Relaxed point defects in Cd2Ir5SiB2 (P4/mbm)

Each is one defect in a periodic cell, named by the atoms that it adds and removes. Nearby atoms may have rearranged, and its site needn't be the most stable one. Unless it was free, the lattice is the bulk crystal's, which may come from another functional.

One interstitial H atom (B12Cd12HIr30Si6), relaxed in r2SCAN with the lattice free:
61
Lattice="0 0 8.6905 9.5701 -0.0009 0 -0.0009 9.5582 0" pbc="T T T"
Ir 4.783 0.048 1.443
Ir 7.568 0.688 1.443
Ir 0.663 2.03 1.443
Ir 5.455 2.805 1.443
Ir 2.771 4.139 1.443
Ir 9.557 4.818 1.443
Ir 6.763 5.47 1.443
Ir 4.112 6.829 1.443
Ir 8.814 7.559 1.443
H 0.923 7.676 1.443
Ir 2.039 8.941 1.443
Si 9.541 0.063 2.933
B 5.976 1.23 2.891
Cd 3.095 1.725 2.896
Cd 7.873 3.123 2.891
B 1.187 3.608 2.892
Si 4.782 4.805 2.893
B 8.355 5.99 2.907
Cd 6.443 7.902 2.903
B 3.593 8.384 2.908
Cd 1.748 6.414 2.952
Ir 4.77 0.034 4.343
Ir 7.54 0.702 4.342
Ir 0.66 2.038 4.341
Ir 5.445 2.806 4.34
Ir 2.775 4.128 4.348
Ir 9.559 4.806 4.342
Ir 6.787 5.476 4.343
Ir 4.125 6.811 4.348
Ir 8.888 7.587 4.336
Ir 1.994 8.914 4.333
Si 9.558 0.028 5.788
B 5.967 1.237 5.788
Cd 3.081 1.704 5.788
Cd 7.872 3.123 5.788
B 1.196 3.618 5.788
Si 4.776 4.8 5.788
B 8.361 6.009 5.788
Cd 1.672 6.503 5.788
Cd 6.468 7.91 5.788
B 3.574 8.395 5.788
Ir 4.77 0.034 7.234
Ir 7.54 0.702 7.235
Ir 0.66 2.038 7.236
Ir 5.445 2.806 7.237
Ir 2.775 4.128 7.229
Ir 9.559 4.806 7.235
Ir 6.787 5.476 7.234
Ir 4.125 6.811 7.228
Ir 8.888 7.587 7.241
Ir 1.994 8.914 7.244
Si 9.541 0.063 8.644
Cd 1.748 6.414 8.625
B 5.976 1.23 8.686
Cd 3.095 1.725 8.681
Cd 7.873 3.123 8.686
B 1.187 3.608 8.685
Si 4.782 4.805 8.684
B 8.355 5.99 8.67
Cd 6.443 7.902 8.674
B 3.593 8.384 8.669
